Relaxed structures: F-43m BN(110) on I4/mmm BaO2(001)

6 cells of BN(110) on 4 of BaO2(001), with [1-10] along [110]; the film is strained by +5.0% and −1.0% in the plane and +0.2% along its normal. The learned potential PET-MAD placed the film on the substrate, for up to three pairs of terminations. DFT then relaxed up to 6 Å on each side of the interface, with the rest of the substrate held and the rest of the film rigid, and the same atoms of each slab alone.

The interface (66 B, 24 Ba, 66 N and 48 O atoms), relaxed in r2SCAN+rVV10:
204
Lattice="3.7904 3.7904 0 -7.5807 7.5807 0 0 0 48" pbc="T T F"
O -0.004 3.781 7.08
O -3.794 7.572 7.08
O -0.004 7.572 7.08
O -3.794 11.362 7.08
Ba -1.901 5.672 7.839
Ba 1.89 5.672 7.839
Ba -5.691 9.462 7.839
Ba -1.901 9.462 7.839
O -0.006 3.783 8.574
O 3.784 3.783 8.574
O -3.797 7.573 8.574
O -0.006 7.573 8.574
O 1.892 1.896 10.477
O -1.898 5.687 10.477
O 1.892 5.687 10.477
O -1.898 9.477 10.477
Ba -0.003 3.784 11.219
Ba -3.794 7.574 11.219
Ba -0.003 7.574 11.219
Ba -3.794 11.365 11.219
O -1.895 1.895 11.956
O 1.895 1.895 11.956
O -5.685 5.686 11.956
O -1.895 5.686 11.956
O 0 0 13.872
O -3.79 3.79 13.872
O 0 3.79 13.872
O -3.79 7.581 13.872
Ba -1.895 1.895 14.617
Ba 1.895 1.895 14.617
Ba -5.685 5.686 14.617
Ba -1.895 5.686 14.617
O 0 0 15.362
O -3.79 3.79 15.362
O 0 3.79 15.362
O -3.79 7.581 15.362
O -1.895 1.895 17.279
O 1.895 1.895 17.279
O -5.686 5.686 17.279
O -1.895 5.686 17.279
Ba 0 0 18.024
Ba -3.79 3.79 18.024
Ba 0 3.79 18.024
Ba -3.79 7.581 18.024
O -1.895 1.895 18.769
O 1.895 1.895 18.769
O -5.685 5.686 18.769
O -1.895 5.686 18.769
O 0 0 20.685
O -3.79 3.79 20.685
O 0 3.79 20.685
O -3.79 7.581 20.685
Ba -1.903 5.691 21.427
Ba 1.896 5.683 21.419
Ba -5.68 9.468 21.427
Ba -1.898 9.477 21.434
O -0.007 3.795 22.165
O 3.778 3.802 22.164
O -3.785 7.575 22.164
O 0.01 7.568 22.166
O -1.871 1.877 24.114
O -5.704 5.71 24.052
O -1.914 5.706 24.098
O -5.662 9.461 24.064
Ba -0.013 3.787 24.802
Ba 3.779 3.783 24.816
Ba -3.794 7.568 24.836
Ba -0.004 7.569 24.823
O 1.883 1.884 25.546
O -1.89 9.453 25.537
O -1.897 5.67 25.585
O 1.86 5.693 25.596
N 1.579 1.972 28.115
N 3.487 3.858 28.075
N -0.93 4.485 28.084
N 0.943 6.402 28.092
N -3.472 7.027 28.077
N -1.566 8.908 28.109
B -1.437 3.088 28.278
B 0.464 4.995 28.286
B -3.962 5.619 28.289
B -2.063 7.511 28.288
B -6.484 8.151 28.291
B -4.598 10.036 28.284
N -0.664 2.314 29.323
B 0.901 2.651 29.308
N 1.24 4.217 29.324
B 2.801 4.544 29.298
N -3.181 4.846 29.325
B -1.619 5.172 29.298
N -1.291 6.734 29.326
B 0.273 7.071 29.308
N -5.71 7.369 29.324
B -4.149 7.703 29.304
N -3.816 9.264 29.323
B -2.253 9.596 29.305
N 1.537 2.016 30.639
B -1.306 2.962 30.644
N 3.435 3.908 30.631
N -0.987 4.54 30.633
B 0.591 4.859 30.645
B -3.831 5.491 30.645
N 0.907 6.437 30.638
N -3.515 7.068 30.633
B -1.937 7.384 30.645
B -6.358 8.017 30.645
N -1.619 8.962 30.637
B -4.464 9.911 30.644
N -0.668 2.326 31.905
B 0.911 2.642 31.905
N 1.227 4.221 31.905
B 2.807 4.537 31.905
N -3.195 4.853 31.905
B -1.615 5.168 31.905
N -1.3 6.748 31.905
B 0.28 7.064 31.905
N -5.722 7.38 31.905
B -4.142 7.695 31.905
N -3.826 9.275 31.905
B -2.247 9.591 31.905
N 1.543 2.01 33.184
B -1.3 2.957 33.184
N 3.438 3.905 33.184
N -0.984 4.537 33.184
B 0.596 4.853 33.184
B -3.826 5.484 33.184
N 0.912 6.432 33.184
N -3.511 7.064 33.184
B -1.931 7.38 33.184
B -6.353 8.011 33.184
N -1.615 8.959 33.184
B -4.458 9.906 33.184
N -0.668 2.326 34.463
B 0.911 2.642 34.463
N 1.227 4.221 34.463
B 2.807 4.537 34.463
N -3.195 4.853 34.463
B -1.615 5.168 34.463
N -1.3 6.748 34.463
B 0.28 7.064 34.463
N -5.722 7.38 34.463
B -4.142 7.695 34.463
N -3.826 9.275 34.463
B -2.247 9.591 34.463
N 1.543 2.01 35.742
B -1.3 2.957 35.742
N 3.438 3.905 35.742
N -0.984 4.537 35.742
B 0.596 4.853 35.742
B -3.826 5.484 35.742
N 0.912 6.432 35.742
N -3.511 7.064 35.742
B -1.931 7.38 35.742
B -6.353 8.011 35.742
N -1.615 8.959 35.742
B -4.458 9.906 35.742
N -0.668 2.326 37.022
B 0.911 2.642 37.022
N 1.227 4.221 37.022
B 2.807 4.537 37.022
N -3.195 4.853 37.022
B -1.615 5.168 37.022
N -1.3 6.748 37.022
B 0.28 7.064 37.022
N -5.722 7.38 37.022
B -4.142 7.695 37.022
N -3.826 9.275 37.022
B -2.247 9.591 37.022
N 1.541 2.01 38.293
B -1.303 2.961 38.277
N 3.436 3.905 38.293
N -0.986 4.537 38.293
B 0.592 4.856 38.277
B -3.83 5.487 38.277
N 0.91 6.432 38.293
N -3.512 7.064 38.293
B -1.935 7.383 38.277
B -6.357 8.014 38.277
N -1.617 8.959 38.293
B -4.462 9.91 38.277
N -0.653 2.31 39.606
B 0.91 2.643 39.62
N 1.242 4.205 39.606
B 2.805 4.538 39.62
N -3.18 4.837 39.606
B -1.617 5.169 39.62
N -1.285 6.732 39.606
B 0.278 7.065 39.62
N -5.707 7.364 39.606
B -4.144 7.696 39.62
N -3.812 9.259 39.606
B -2.249 9.591 39.62
B -1.439 3.095 40.627
B 0.456 4.99 40.627
B -3.965 5.622 40.627
B -2.07 7.517 40.627
B -6.492 8.149 40.627
B -4.597 10.044 40.627
N 1.592 1.961 40.838
N 3.487 3.856 40.838
N -0.935 4.488 40.838
N 0.96 6.383 40.838
N -3.462 7.015 40.838
N -1.567 8.91 40.838

The strained slab of F-43m BN(110) alone (66 B and 66 N atoms), relaxed in r2SCAN+rVV10:
132
Lattice="3.7904 3.7904 0 -7.5807 7.5807 0 0 0 25.92" pbc="T T F"
N 1.571 1.963 6.584
N 3.465 3.858 6.582
N -0.959 4.488 6.584
N 0.937 6.383 6.582
N -3.481 7.013 6.587
N -1.59 8.912 6.584
B -1.454 3.089 6.79
B 0.44 4.985 6.787
B -3.98 5.614 6.79
B -2.083 7.512 6.792
B -6.506 8.144 6.787
B -4.61 10.039 6.788
N -0.674 2.311 7.821
B 0.89 2.639 7.8
N 1.221 4.202 7.815
B 2.783 4.538 7.794
N -3.196 4.833 7.817
B -1.637 5.168 7.798
N -1.301 6.727 7.819
B 0.26 7.062 7.797
N -5.724 7.363 7.815
B -4.164 7.695 7.798
N -3.834 9.256 7.821
B -2.273 9.594 7.795
N 1.525 2.003 9.135
B -1.323 2.955 9.143
N 3.418 3.905 9.129
N -1 4.534 9.131
B 0.58 4.849 9.14
B -3.845 5.478 9.139
N 0.888 6.429 9.132
N -3.53 7.059 9.131
B -1.95 7.375 9.14
B -6.372 8.005 9.139
N -1.637 8.957 9.128
B -4.478 9.905 9.142
N -0.684 2.317 10.402
B 0.895 2.633 10.402
N 1.211 4.212 10.402
B 2.79 4.528 10.402
N -3.211 4.844 10.402
B -1.632 5.16 10.402
N -1.316 6.739 10.402
B 0.263 7.055 10.402
N -5.738 7.37 10.402
B -4.159 7.686 10.402
N -3.843 9.266 10.402
B -2.264 9.582 10.402
N 1.527 2.001 11.681
B -1.316 2.948 11.681
N 3.422 3.896 11.681
N -1 4.528 11.681
B 0.579 4.844 11.681
B -3.843 5.475 11.681
N 0.895 6.423 11.681
N -3.527 7.055 11.681
B -1.948 7.37 11.681
B -6.37 8.002 11.681
N -1.632 8.95 11.681
B -4.474 9.897 11.681
N -0.684 2.317 12.961
B 0.895 2.633 12.961
N 1.211 4.212 12.961
B 2.79 4.528 12.961
N -3.211 4.844 12.961
B -1.632 5.16 12.961
N -1.316 6.739 12.961
B 0.263 7.055 12.961
N -5.738 7.37 12.961
B -4.159 7.686 12.961
N -3.843 9.266 12.961
B -2.264 9.582 12.961
N 1.527 2.001 14.24
B -1.316 2.948 14.24
N 3.422 3.896 14.24
N -1 4.528 14.24
B 0.579 4.844 14.24
B -3.843 5.475 14.24
N 0.895 6.423 14.24
N -3.527 7.055 14.24
B -1.948 7.37 14.24
B -6.37 8.002 14.24
N -1.632 8.95 14.24
B -4.474 9.897 14.24
N -0.684 2.317 15.519
B 0.895 2.633 15.519
N 1.211 4.212 15.519
B 2.79 4.528 15.519
N -3.211 4.844 15.519
B -1.632 5.16 15.519
N -1.316 6.739 15.519
B 0.263 7.055 15.519
N -5.738 7.37 15.519
B -4.159 7.686 15.519
N -3.843 9.266 15.519
B -2.264 9.582 15.519
N 1.525 2.001 16.79
B -1.319 2.952 16.775
N 3.42 3.896 16.79
N -1.002 4.528 16.79
B 0.576 4.847 16.775
B -3.846 5.479 16.775
N 0.893 6.423 16.79
N -3.529 7.054 16.79
B -1.951 7.374 16.775
B -6.373 8.005 16.775
N -1.634 8.95 16.79
B -4.478 9.901 16.775
N -0.669 2.301 18.103
B 0.893 2.634 18.117
N 1.226 4.196 18.103
B 2.789 4.529 18.117
N -3.196 4.828 18.103
B -1.634 5.16 18.117
N -1.301 6.723 18.103
B 0.262 7.056 18.117
N -5.723 7.355 18.103
B -4.16 7.687 18.117
N -3.828 9.25 18.103
B -2.265 9.582 18.117
B -1.455 3.086 19.124
B 0.44 4.981 19.124
B -3.982 5.613 19.124
B -2.087 7.508 19.124
B -6.509 8.14 19.124
B -4.614 10.035 19.124
N 1.575 1.952 19.335
N 3.47 3.847 19.335
N -0.952 4.479 19.335
N 0.943 6.374 19.335
N -3.479 7.006 19.335
N -1.583 8.901 19.335
